Relaxed structures from a DFT study of these cases:
- TiCl4 adsorbed on a full inhibitor layer of butanethiol (bound by BuSH + OH* → C4H9S* + H2O; 2.7 per nm²) on amorphous TiO2 with 4.1 OH per nm²
- the reaction O-H* + TiCl4 → O-TiCl3* + HCl at a full inhibitor layer of butanethiol (bound by BuSH + OH* → C4H9S* + H2O; 2.7 per nm²) on amorphous TiO2 with 4.1 OH per nm²
- the reaction [C4H9S]* + TiCl4 → Cl* + [C4H9S]TiCl3 at a full inhibitor layer of butanethiol (bound by BuSH + OH* → C4H9S* + H2O; 2.7 per nm²) on amorphous TiO2 with 4.1 OH per nm²
- TiCl4 adsorbed on a full inhibitor layer of butanethiol (bound by BuSH + OH* → C4H9S* + H2O; 2.7 per nm²), less one molecule per cell, on amorphous TiO2 with 4.1 OH per nm²
- the reaction O-H* + TiCl4 → O-TiCl3* + HCl at a full inhibitor layer of butanethiol (bound by BuSH + OH* → C4H9S* + H2O; 2.7 per nm²), less one molecule per cell, on amorphous TiO2 with 4.1 OH per nm²
- the reaction [C4H9S]* + TiCl4 → Cl* + [C4H9S]TiCl3 at a full inhibitor layer of butanethiol (bound by BuSH + OH* → C4H9S* + H2O; 2.7 per nm²), less one molecule per cell, on amorphous TiO2 with 4.1 OH per nm²

They can include metastable forms and reference structures, such as a clean host or a free molecule. Learned potentials proposed many of the starting structures, and made any amorphous part.

A slab (C16Cl4H38O71S4Ti37), relaxed in r2SCAN+rVV10 with the first 47 atoms held:
170
Lattice="13 0 0 -6.5 11.2583 0 0 0 30" pbc="T T F"
O 7.145 3.862 6
O -3.152 5.491 6.403
O 4.19 3.112 6.476
O 3.922 0.177 6.751
Ti 8.773 4.061 6.781
O -2.293 8.465 6.923
O 9.6 2.466 7.042
Ti 5.65 3.967 7.07
Ti -2.344 6.75 7.475
Ti 3.905 1.723 7.724
O 5.365 5.664 7.66
Ti -2.189 10.043 7.885
O -0.652 6.258 7.987
Ti 9.406 1.253 8.396
O 8.118 4.448 8.43
O 4.618 8.38 8.356
O 4.009 11.092 8.418
O 5.609 2.754 8.466
O 7.615 0.843 8.588
O 2.293 1.978 8.579
O -0.467 9.516 8.633
O -3.709 9.711 8.83
Ti 5.281 6.845 9.042
O 4.681 0.531 9.054
O -3.212 6.684 9.059
O 7.301 7.459 9.077
O 1.489 4.777 9.332
O 6.505 10.214 9.357
Ti 4.756 9.804 9.48
Ti 6.247 1.338 9.596
Ti 8.244 5.801 9.605
Ti 0.101 5.889 9.558
Ti -5.105 9.102 9.731
O 9.809 2.031 9.945
O 3.756 6.204 9.909
Ti 1.299 1.832 10.098
Ti 0.307 9.35 10.187
O 2.165 9.78 10.227
O -0.526 1.768 10.281
O 6.402 5.481 10.282
O 0.693 7.411 10.531
Ti 2.87 4.807 10.566
O -1.097 5.112 10.661
O 4.293 3.589 10.766
O 5.373 8.192 10.752
O -0.17 11.157 10.923
O 1.778 0.325 10.963
O 6.786 2.569 11.092
Ti 10.992 1.431 11.205
O 8.908 5.051 11.161
O 1.806 3.086 11.33
O -1.373 8.982 11.286
O 4.388 10.735 11.266
Ti 5.8 4.256 11.443
O -4.378 8.767 11.424
Ti -2.449 4.963 11.843
Ti 2.679 10.132 11.954
O 1.945 5.52 12.1
O 8.792 0.726 12.185
O 10.687 3.065 12.153
O 4.648 5.595 12.313
Ti 1.52 7.299 12.283
O 3.119 8.151 12.323
Ti -2.839 8.59 12.332
Ti 5.073 7.507 12.368
O 0.936 9.349 12.427
O -2.436 6.776 12.538
Ti -0.723 10.408 12.64
Ti 2.165 0.076 12.726
Ti 7.479 1.851 12.7
O -2.67 10.592 12.777
O 6.792 6.977 12.957
O 11.942 1.202 13.108
Ti 1.842 3.393 13.203
O 6.229 3.898 13.338
O 6.301 0.714 13.492
O 5.478 8.977 13.473
O 2.163 1.645 13.568
O -5.564 10.347 13.611
O -2.209 4.772 13.804
Ti -1.49 3.015 13.882
O 0.233 3.683 13.941
O 0.508 6.883 13.868
Ti 5.454 10.808 13.932
Ti 7.287 8.324 14.038
O -1.111 9.099 13.998
O 3.542 10.498 14.032
O 8.323 2.69 14.127
Ti 4.68 4.999 14.143
H 0.389 5.941 14.075
O -3.783 8.196 14.054
O 3.178 4.031 14.243
Ti -2.958 6.462 14.414
O 4.236 6.743 14.517
H 7.263 0.415 14.902
O 8.494 5.637 14.867
Ti 7.381 4.253 15.008
Ti -0.211 8.244 15.291
O 1.404 9.074 15.298
H 0.336 1.872 15.44
O 10.722 2.396 15.366
O 7.998 0.43 15.552
O 5.814 4.957 15.618
O -1.718 6.901 15.636
O 6.7 7.87 15.656
Ti 2.816 10.096 15.674
H -2.508 10.615 15.742
Ti 9.007 2.033 15.896
H 1.553 0.774 16.05
Ti 4.97 7.381 16.095
C 0.551 1.168 16.24
S 5.917 10.994 16.161
H 4.424 1.905 16.309
O 3.97 8.85 16.365
O 8.005 3.348 16.52
C -2.578 10.357 16.802
H 5.802 0.987 16.881
H 0.915 3.847 16.888
H -3.462 9.738 16.954
Cl 0.695 6.773 17.132
C 4.857 1.439 17.205
H 2.338 2.883 17.22
S -1.116 9.332 17.244
C 0.466 1.866 17.586
C 1.335 3.122 17.593
Cl -1.958 4.586 17.606
C 3.921 0.337 17.691
S 9.739 0.448 17.657
Ti -1.723 6.81 17.705
H 2.901 0.726 17.757
H -0.572 2.133 17.799
Cl -3.88 7.362 17.766
H 5.781 3.278 17.919
H 7.34 0.236 18.02
S 4.641 6.156 18.005
C 5.124 2.486 18.275
H 6.376 8.458 18.322
H 0.779 1.176 18.379
H 4.196 2.956 18.608
H 4.191 0.043 18.712
C 8.209 0.333 18.674
H 3.405 8.076 18.788
H 5.316 9.764 18.825
C 1.433 3.748 18.976
H 2.072 4.633 18.956
H 1.784 9.481 19.058
H 8.134 1.28 19.214
H 5.591 2.024 19.15
C 5.98 8.979 19.203
H 0.447 4.051 19.337
C 4.037 7.335 19.276
H -5.281 10.271 19.322
C 1.804 10.415 19.632
H 1.853 3.041 19.697
H 3.409 6.739 19.942
Cl -1.22 7.031 19.857
C 5.173 7.999 20.042
C 7.145 9.596 19.963
H -0.278 10.223 20.135
H 2.768 10.447 20.152
H 7.831 8.825 20.322
H 5.833 7.229 20.456
C 0.671 10.395 20.654
H 6.799 10.169 20.827
H 4.733 8.528 20.897
H 7.097 0.117 21.137
H 1.016 8.337 21.236
C 0.894 9.316 21.705
H 1.794 9.524 22.291
H 0.051 9.247 22.394

A slab (C16H38O71S4Ti36), relaxed in r2SCAN+rVV10 with the first 47 atoms held:
165
Lattice="13 0 0 -6.5 11.2583 0 0 0 30" pbc="T T F"
O 7.145 3.862 6
O -3.152 5.491 6.403
O 4.19 3.112 6.476
O 3.922 0.177 6.751
Ti 8.773 4.061 6.781
O -2.293 8.465 6.923
O 9.6 2.466 7.042
Ti 5.65 3.967 7.07
Ti -2.344 6.75 7.475
Ti 3.905 1.723 7.724
O 5.365 5.664 7.66
Ti -2.189 10.043 7.885
O -0.652 6.258 7.987
Ti 9.406 1.253 8.396
O 8.118 4.448 8.43
O 4.618 8.38 8.356
O 4.009 11.092 8.418
O 5.609 2.754 8.466
O 7.615 0.843 8.588
O 2.293 1.978 8.579
O -0.467 9.516 8.633
O -3.709 9.711 8.83
Ti 5.281 6.845 9.042
O 4.681 0.531 9.054
O -3.212 6.684 9.059
O 7.301 7.459 9.077
O 1.489 4.777 9.332
O 6.505 10.214 9.357
Ti 4.756 9.804 9.48
Ti 6.247 1.338 9.596
Ti 8.244 5.801 9.605
Ti 0.101 5.889 9.558
Ti -5.105 9.102 9.731
O 9.809 2.031 9.945
O 3.756 6.204 9.909
Ti 1.299 1.832 10.098
Ti 0.307 9.35 10.187
O 2.165 9.78 10.227
O -0.526 1.768 10.281
O 6.402 5.481 10.282
O 0.693 7.411 10.531
Ti 2.87 4.807 10.566
O -1.097 5.112 10.661
O 4.293 3.589 10.766
O 5.373 8.192 10.752
O -0.17 11.157 10.923
O 1.778 0.325 10.963
O 6.787 2.571 11.089
Ti 10.987 1.424 11.203
O 8.902 5.051 11.162
O 1.812 3.086 11.327
O -1.376 8.99 11.28
O 4.387 10.73 11.268
Ti 5.802 4.256 11.444
O -4.383 8.754 11.425
Ti -2.452 4.962 11.838
Ti 2.674 10.127 11.962
O 10.687 3.059 12.147
O 1.946 5.512 12.099
O 8.793 0.725 12.189
O 4.653 5.593 12.318
Ti 1.524 7.301 12.286
O 3.127 8.144 12.322
Ti -2.837 8.587 12.327
Ti 5.08 7.504 12.37
O 0.938 9.361 12.447
O -2.421 6.776 12.528
Ti -0.745 10.436 12.621
Ti 2.146 0.089 12.733
Ti 7.482 1.857 12.696
O -2.691 10.611 12.744
O 6.806 6.97 12.967
O 11.881 1.18 13.14
Ti 1.84 3.416 13.194
O 6.25 3.91 13.345
O 6.282 0.74 13.476
O 5.486 8.964 13.48
O 2.144 1.665 13.566
O -5.577 10.355 13.623
O -2.227 4.76 13.787
Ti -1.513 3.004 13.885
O 0.209 3.68 13.901
O 0.542 6.91 13.869
H 0.297 5.977 13.987
Ti 7.308 8.331 14.028
O -1.155 9.157 13.979
O 3.504 10.424 14.045
Ti 5.406 10.784 13.964
O 8.339 2.687 14.123
Ti 4.699 4.997 14.144
O -3.77 8.187 14.055
O 3.186 4.041 14.243
Ti -2.911 6.458 14.425
O 4.263 6.744 14.518
H 7.235 0.354 14.874
Ti 7.411 4.255 15.034
O 8.557 5.61 14.995
H 0.323 1.853 15.305
Ti -0.359 8.272 15.293
O 10.7 2.466 15.416
O 7.993 0.347 15.495
O -1.613 6.871 15.546
O 1.427 8.827 15.535
O 5.846 4.99 15.624
O 6.762 7.881 15.667
Ti 2.758 9.975 15.695
Ti 8.988 1.97 15.866
H -2.928 10.035 15.958
H 1.511 0.89 16.129
Ti 5.032 7.369 16.084
C 0.486 1.259 16.2
H 3.738 1.51 16.164
S 5.906 11.043 16.186
O 4.067 8.854 16.357
O 7.988 3.265 16.527
H 0.537 4.021 16.498
H 5.291 0.859 16.645
C 4.327 1.202 17.039
H 2.042 3.28 16.988
C -2.68 9.957 17.021
S -0.922 9.465 17.183
C 1.008 3.45 17.305
C 0.283 2.111 17.444
H 4.985 3.241 17.45
H -3.299 9.17 17.457
S 9.69 0.381 17.65
H -0.785 2.282 17.604
C 3.637 0.031 17.737
H 2.564 0.233 17.841
H 7.272 0.407 17.952
C 4.558 2.383 17.97
S 4.632 6.178 18.016
H 0.648 1.568 18.324
H 3.628 2.715 18.439
H 6.375 8.494 18.411
H 1.518 5.213 18.455
C 8.131 0.388 18.627
C 0.988 4.267 18.588
H 3.354 8.102 18.726
H 5.247 2.105 18.773
H 5.236 9.772 18.783
H -2.477 11.194 18.758
H -0.036 4.489 18.896
H 1.465 9.531 18.917
H 8.142 1.316 19.203
C 3.969 7.367 19.246
C 5.897 9.03 19.24
H 1.474 3.729 19.406
H -5.446 10.413 19.448
C 1.563 10.43 19.535
H 3.32 6.775 19.895
H -0.528 10.685 19.928
C 5.062 8.054 20.055
C 6.97 9.727 20.064
H 2.501 10.329 20.094
H 5.706 7.297 20.514
H 7.661 9.004 20.505
C 0.387 10.504 20.5
H 0.054 8.373 20.651
H 4.577 8.594 20.878
H 6.529 10.306 20.879
H 7.017 0.105 21.167
C 0.236 9.224 21.311
H 1.14 9.013 21.888
H -0.598 9.29 22.011

A slab (C16H38O71S4Ti36), relaxed in r2SCAN+rVV10 with the first 47 atoms held:
165
Lattice="13 0 0 -6.5 11.2583 0 0 0 30" pbc="T T F"
O 7.145 3.862 6
O -3.152 5.491 6.403
O 4.19 3.112 6.476
O 3.922 0.177 6.751
Ti 8.773 4.061 6.781
O -2.293 8.465 6.923
O 9.6 2.466 7.042
Ti 5.65 3.967 7.07
Ti -2.344 6.75 7.475
Ti 3.905 1.723 7.724
O 5.365 5.664 7.66
Ti -2.189 10.043 7.885
O -0.652 6.258 7.987
Ti 9.406 1.253 8.396
O 8.118 4.448 8.43
O 4.618 8.38 8.356
O 4.009 11.092 8.418
O 5.609 2.754 8.466
O 7.615 0.843 8.588
O 2.293 1.978 8.579
O -0.467 9.516 8.633
O -3.709 9.711 8.83
Ti 5.281 6.845 9.042
O 4.681 0.531 9.054
O -3.212 6.684 9.059
O 7.301 7.459 9.077
O 1.489 4.777 9.332
O 6.505 10.214 9.357
Ti 4.756 9.804 9.48
Ti 6.247 1.338 9.596
Ti 8.244 5.801 9.605
Ti 0.101 5.889 9.558
Ti -5.105 9.102 9.731
O 9.809 2.031 9.945
O 3.756 6.204 9.909
Ti 1.299 1.832 10.098
Ti 0.307 9.35 10.187
O 2.165 9.78 10.227
O -0.526 1.768 10.281
O 6.402 5.481 10.282
O 0.693 7.411 10.531
Ti 2.87 4.807 10.566
O -1.097 5.112 10.661
O 4.293 3.589 10.766
O 5.373 8.192 10.752
O -0.17 11.157 10.923
O 1.778 0.325 10.963
O 6.79 2.573 11.088
Ti 10.987 1.423 11.203
O 8.904 5.053 11.163
O 1.81 3.089 11.325
O -1.374 8.989 11.287
O 4.386 10.731 11.264
Ti 5.802 4.256 11.443
O -4.386 8.757 11.428
Ti -2.451 4.965 11.839
Ti 2.676 10.126 11.963
O 10.69 3.06 12.147
O 1.942 5.512 12.097
O 8.8 0.727 12.19
O 4.652 5.593 12.313
Ti 1.525 7.302 12.284
O 3.128 8.145 12.32
Ti -2.841 8.589 12.329
Ti 5.081 7.505 12.372
O 0.94 9.362 12.448
O -2.413 6.779 12.531
Ti -0.744 10.434 12.623
Ti 2.144 0.088 12.735
Ti 7.488 1.858 12.692
O -2.693 10.609 12.751
O 6.806 6.968 12.972
O 11.882 1.177 13.144
Ti 1.835 3.417 13.191
O 6.244 3.913 13.346
O 6.287 0.742 13.469
O 5.494 8.969 13.477
O 2.136 1.666 13.564
O -5.572 10.358 13.641
O -2.225 4.762 13.788
Ti -1.516 3.004 13.885
O 0.205 3.68 13.903
O 0.55 6.914 13.874
H 0.304 5.981 13.993
Ti 7.311 8.329 14.032
O -1.144 9.169 13.993
O 3.512 10.419 14.045
Ti 5.409 10.784 13.973
O 8.34 2.699 14.116
Ti 4.696 4.999 14.138
O -3.767 8.186 14.056
O 3.18 4.046 14.237
Ti -2.903 6.461 14.428
O 4.262 6.752 14.501
H 7.246 0.356 14.848
Ti 7.41 4.266 15.03
O 8.564 5.614 14.999
H 0.284 1.869 15.33
Ti -0.349 8.273 15.302
O 10.695 2.465 15.417
O 8.002 0.35 15.471
O 1.429 8.838 15.542
O 5.849 5.019 15.614
O -1.61 6.878 15.556
O 6.76 7.881 15.67
Ti 2.767 9.978 15.7
H 3.448 1.598 15.894
Ti 8.982 1.975 15.86
H -2.867 10.09 15.914
H 5.017 0.797 15.964
H 1.486 0.889 16.113
Ti 5.031 7.353 16.078
C 0.465 1.261 16.212
S 5.886 11.044 16.203
O 4.064 8.837 16.355
C 4.34 1.46 16.509
O 7.98 3.272 16.52
H 0.595 3.988 16.498
H 4.824 2.437 16.598
C -2.724 9.772 16.951
H 2.08 3.255 17.064
H -3.266 8.833 17.086
S -0.938 9.456 17.196
C 1.033 3.432 17.334
C 0.297 2.099 17.471
S 9.646 0.381 17.66
H -0.766 2.283 17.651
H -4.289 10.988 17.687
H 7.226 0.295 17.888
C 4.027 0.905 17.896
C -3.23 10.831 17.922
S 4.598 6.124 17.984
H 0.672 1.54 18.337
H 4.97 0.783 18.437
H 1.462 5.239 18.445
H 3.45 1.64 18.466
C 8.055 0.43 18.587
C 0.963 4.281 18.596
H 3.175 7.965 18.63
H 6.244 8.504 18.559
H 4.997 9.715 18.786
H -0.074 4.484 18.878
H -3.204 10.429 18.94
H 7.993 1.431 19.016
C 3.801 7.263 19.183
H 1.58 9.632 19.179
C 5.649 9.019 19.323
H 1.45 3.78 19.437
H -5.824 10.516 19.687
C 1.534 10.613 19.664
H 3.15 6.628 19.787
H -0.597 10.51 19.927
C 4.794 8.004 20.067
C 6.579 9.793 20.246
H 2.433 10.703 20.284
C 0.288 10.676 20.548
H 5.433 7.281 20.586
H 6.466 1.572 20.677
H 4.216 8.524 20.843
H 7.269 9.124 20.768
H 6.014 10.342 21.004
H 0.331 9.833 21.246
C 6.644 0.717 21.332
H 7.542 0.926 21.917
H 5.802 0.661 22.024

A slab (C16Cl4H38O71S4Ti37), relaxed in r2SCAN+rVV10 with the first 47 atoms held:
170
Lattice="13 0 0 -6.5 11.2583 0 0 0 30" pbc="T T F"
O 7.145 3.862 6
O -3.152 5.491 6.403
O 4.19 3.112 6.476
O 3.922 0.177 6.751
Ti 8.773 4.061 6.781
O -2.293 8.465 6.923
O 9.6 2.466 7.042
Ti 5.65 3.967 7.07
Ti -2.344 6.75 7.475
Ti 3.905 1.723 7.724
O 5.365 5.664 7.66
Ti -2.189 10.043 7.885
O -0.652 6.258 7.987
Ti 9.406 1.253 8.396
O 8.118 4.448 8.43
O 4.618 8.38 8.356
O 4.009 11.092 8.418
O 5.609 2.754 8.466
O 7.615 0.843 8.588
O 2.293 1.978 8.579
O -0.467 9.516 8.633
O -3.709 9.711 8.83
Ti 5.281 6.845 9.042
O 4.681 0.531 9.054
O -3.212 6.684 9.059
O 7.301 7.459 9.077
O 1.489 4.777 9.332
O 6.505 10.214 9.357
Ti 4.756 9.804 9.48
Ti 6.247 1.338 9.596
Ti 8.244 5.801 9.605
Ti 0.101 5.889 9.558
Ti -5.105 9.102 9.731
O 9.809 2.031 9.945
O 3.756 6.204 9.909
Ti 1.299 1.832 10.098
Ti 0.307 9.35 10.187
O 2.165 9.78 10.227
O -0.526 1.768 10.281
O 6.402 5.481 10.282
O 0.693 7.411 10.531
Ti 2.87 4.807 10.566
O -1.097 5.112 10.661
O 4.293 3.589 10.766
O 5.373 8.192 10.752
O -0.17 11.157 10.923
O 1.778 0.325 10.963
O 6.789 2.585 11.096
Ti 10.988 1.409 11.193
O 8.921 5.057 11.163
O 4.391 10.73 11.246
O 1.793 3.077 11.339
O -1.361 8.971 11.307
O -4.413 8.716 11.428
Ti 5.785 4.27 11.452
Ti -2.432 4.947 11.839
Ti 2.691 10.09 11.952
O 1.954 5.47 12.103
O 8.837 0.715 12.201
O 10.7 3.051 12.156
O 4.635 5.635 12.309
Ti 1.502 7.274 12.325
Ti -2.859 8.576 12.29
Ti 5.069 7.561 12.387
O 3.134 8.174 12.356
O 0.949 9.398 12.413
O -2.403 6.765 12.532
Ti -0.713 10.42 12.638
Ti 2.206 0.135 12.741
Ti 7.511 1.826 12.662
O -2.673 10.538 12.788
O 6.793 6.988 12.987
O 11.942 1.17 13.107
Ti 1.842 3.449 13.214
O 6.157 3.948 13.374
O 5.554 9.045 13.449
O 6.288 0.744 13.461
O 2.316 1.712 13.566
O -5.491 10.397 13.65
O -2.139 4.771 13.806
O 0.563 7.041 13.815
Ti -1.494 2.977 13.879
O 0.25 3.513 14.007
O -3.709 8.178 14.04
Ti 7.352 8.364 13.995
Ti 5.482 10.851 14.015
O 8.288 2.748 14.07
Ti 4.649 5.088 14.13
O -0.963 9.22 14.106
O 3.587 10.475 14.107
O 3.088 4.2 14.338
Ti -2.881 6.436 14.393
O 4.245 6.836 14.497
H 7.234 0.361 14.863
O 8.579 5.644 14.871
Ti 7.359 4.323 14.962
Ti -0.07 8.149 15.18
O 10.618 2.363 15.314
H -2.49 10.102 15.424
O 7.999 0.398 15.475
H 4.762 1.296 15.586
O 5.867 5.193 15.574
H 1.893 5.403 15.57
O 6.81 7.971 15.648
O 1.469 8.995 15.636
O -1.665 6.921 15.706
Ti 8.903 2.025 15.833
Ti 2.904 10.069 15.766
Ti 5.109 7.365 16.073
H 0.958 1.763 16.189
S 5.978 11.106 16.243
O 4.106 8.832 16.385
O 7.871 3.338 16.453
C -2.66 10.069 16.498
Cl 1.321 5.888 16.631
H 2.683 0.559 16.685
C 4.724 1.212 16.68
H -0.691 2.221 16.659
H -3.537 9.452 16.693
C 0.098 1.486 16.803
H 3.564 3.032 16.893
H 5.701 0.836 16.996
C 3.649 0.205 17.063
H 5.291 3.268 17.139
C 4.468 2.575 17.305
S -1.198 9.246 17.286
Cl -2.201 4.65 17.524
Ti -1.922 6.898 17.641
S 9.695 0.482 17.656
H 7.329 0.015 17.924
S 4.747 6.197 18.021
H 3.559 0.157 18.155
H 1.748 3.107 18.23
C 0.453 1.383 18.277
Cl -3.932 7.431 18.318
H 1.231 0.627 18.421
H 4.331 2.491 18.387
H 3.244 8.001 18.54
C 8.121 0.337 18.603
H 0.109 3.456 18.736
H -0.425 1.037 18.832
C 0.918 2.726 18.833
H 6.269 8.513 18.815
H 7.88 1.338 18.968
H 5.079 9.78 19.024
C 3.801 7.289 19.149
Cl -0.39 6.858 19.255
H 1.972 9.613 19.348
H 3.082 6.634 19.646
C 5.645 9.012 19.564
C 1.772 10.611 19.752
H -0.332 10.261 20.004
C 4.682 7.998 20.166
H -5.743 10.339 20.172
C 1.351 2.615 20.288
H 2.194 1.928 20.396
H 2.641 10.883 20.361
C 6.535 9.654 20.619
C 0.52 10.56 20.622
H 1.655 3.585 20.685
H 5.246 7.251 20.737
H 0.536 2.238 20.912
H 4.021 8.504 20.883
H 6.8 0.307 20.998
H 7.097 8.894 21.168
H 5.946 10.219 21.346
H 0.898 8.585 21.428
C 0.68 9.593 21.788
H -0.229 9.541 22.388
H 1.499 9.9 22.443

A slab (C16Cl3H37O71S4Ti37), relaxed in r2SCAN+rVV10 with the first 47 atoms held:
168
Lattice="13 0 0 -6.5 11.2583 0 0 0 30" pbc="T T F"
O 7.145 3.862 6
O -3.152 5.491 6.403
O 4.19 3.112 6.476
O 3.922 0.177 6.751
Ti 8.773 4.061 6.781
O -2.293 8.465 6.923
O 9.6 2.466 7.042
Ti 5.65 3.967 7.07
Ti -2.344 6.75 7.475
Ti 3.905 1.723 7.724
O 5.365 5.664 7.66
Ti -2.189 10.043 7.885
O -0.652 6.258 7.987
Ti 9.406 1.253 8.396
O 8.118 4.448 8.43
O 4.618 8.38 8.356
O 4.009 11.092 8.418
O 5.609 2.754 8.466
O 7.615 0.843 8.588
O 2.293 1.978 8.579
O -0.467 9.516 8.633
O -3.709 9.711 8.83
Ti 5.281 6.845 9.042
O 4.681 0.531 9.054
O -3.212 6.684 9.059
O 7.301 7.459 9.077
O 1.489 4.777 9.332
O 6.505 10.214 9.357
Ti 4.756 9.804 9.48
Ti 6.247 1.338 9.596
Ti 8.244 5.801 9.605
Ti 0.101 5.889 9.558
Ti -5.105 9.102 9.731
O 9.809 2.031 9.945
O 3.756 6.204 9.909
Ti 1.299 1.832 10.098
Ti 0.307 9.35 10.187
O 2.165 9.78 10.227
O -0.526 1.768 10.281
O 6.402 5.481 10.282
O 0.693 7.411 10.531
Ti 2.87 4.807 10.566
O -1.097 5.112 10.661
O 4.293 3.589 10.766
O 5.373 8.192 10.752
O -0.17 11.157 10.923
O 1.778 0.325 10.963
O 6.798 2.574 11.101
Ti 10.987 1.416 11.198
O 8.895 5.03 11.153
O 1.802 3.086 11.324
O -1.356 8.977 11.325
O 4.401 10.725 11.262
Ti 5.801 4.253 11.441
O -4.403 8.769 11.431
Ti -2.454 4.938 11.816
Ti 2.689 10.101 11.944
O 10.687 3.055 12.141
O 1.965 5.477 12.108
O 8.848 0.729 12.192
O 4.661 5.616 12.311
Ti 1.52 7.279 12.326
O 3.136 8.171 12.339
Ti -2.857 8.615 12.307
Ti 5.07 7.529 12.372
O 0.955 9.386 12.429
O -2.473 6.779 12.49
Ti 2.187 0.119 12.733
Ti 7.533 1.843 12.682
Ti -0.699 10.394 12.687
O -2.665 10.574 12.794
O 6.807 7.009 12.955
O 11.912 1.198 13.128
Ti 1.839 3.465 13.193
O 6.213 3.923 13.357
O 6.358 0.718 13.483
O 2.224 1.7 13.536
O 5.507 9.008 13.464
O -5.537 10.39 13.637
O -2.214 4.777 13.766
Ti -1.486 3.01 13.875
O 0.636 7.047 13.869
O 0.226 3.605 13.951
Ti 7.305 8.358 14.02
Ti 5.462 10.819 13.963
O 8.338 2.716 14.131
Ti 4.675 5.04 14.131
O -3.743 8.209 14.056
O -1.028 9.167 14.123
O 3.564 10.494 14.102
O 3.173 4.083 14.263
Ti -2.979 6.452 14.319
O 4.245 6.795 14.497
O 8.486 5.656 14.768
H 7.346 0.448 14.9
Ti 7.363 4.282 14.996
Ti -0.028 8.113 15.192
H 5.529 2.292 15.263
O 10.761 2.493 15.428
H 3.994 0.37 15.483
O 8.059 0.486 15.569
H 0.341 1.923 15.558
O 5.848 5.093 15.6
O -1.671 6.77 15.597
O 1.396 9.143 15.56
O 6.742 7.903 15.651
Ti 2.88 10.132 15.766
Ti 9.04 2.105 15.894
H 1.583 0.776 16.02
Ti 5.021 7.366 16.079
H -0.913 11.236 16.084
C 5.091 2.064 16.24
S 5.943 11.007 16.197
C 4.708 0.598 16.284
C 0.597 1.163 16.292
H 4.227 2.718 16.365
O 4.024 8.841 16.396
O 8.075 3.45 16.517
H -3.284 9.64 16.804
H 5.81 2.319 17.021
H 2.391 2.854 17.153
H 0.936 3.819 17.15
Cl 0.741 6.665 17.187
Ti -1.681 6.695 17.431
C 4.117 0.177 17.619
S 9.774 0.512 17.693
C 0.607 1.768 17.686
C 1.461 3.033 17.702
S -1.14 8.968 17.7
C -2.693 9.951 17.668
H 3.186 0.723 17.807
Cl -3.853 7.022 17.787
H 7.36 0.417 18.015
H -0.414 2.004 17.999
S 4.652 6.109 17.976
H 4.798 0.447 18.435
H 0.99 1.032 18.402
H 6.359 8.409 18.409
Cl -1.574 4.752 18.537
H -3.241 9.675 18.569
C 8.227 0.368 18.679
H 3.347 7.989 18.738
H 1.6 9.488 18.789
H 5.255 9.697 18.852
C 1.788 3.512 19.108
H 2.355 4.444 19.073
C 3.976 7.253 19.238
H 8.211 1.242 19.335
C 5.906 8.92 19.267
H -5.413 10.268 19.508
C 1.736 10.332 19.476
H 2.391 2.772 19.643
H 0.878 3.686 19.684
H 3.336 6.638 19.874
H 2.717 10.198 19.946
C 5.068 7.927 20.059
C 7.011 9.552 20.099
H -0.321 10.487 20.089
H 5.715 7.162 20.501
H 0.399 8.137 20.541
H 7.704 8.793 20.473
C 0.653 10.287 20.547
H 4.584 8.449 20.896
H 6.605 10.087 20.961
C 0.619 8.938 21.252
H 0.828 11.089 21.272
H 1.584 8.714 21.713
H -0.14 8.913 22.035
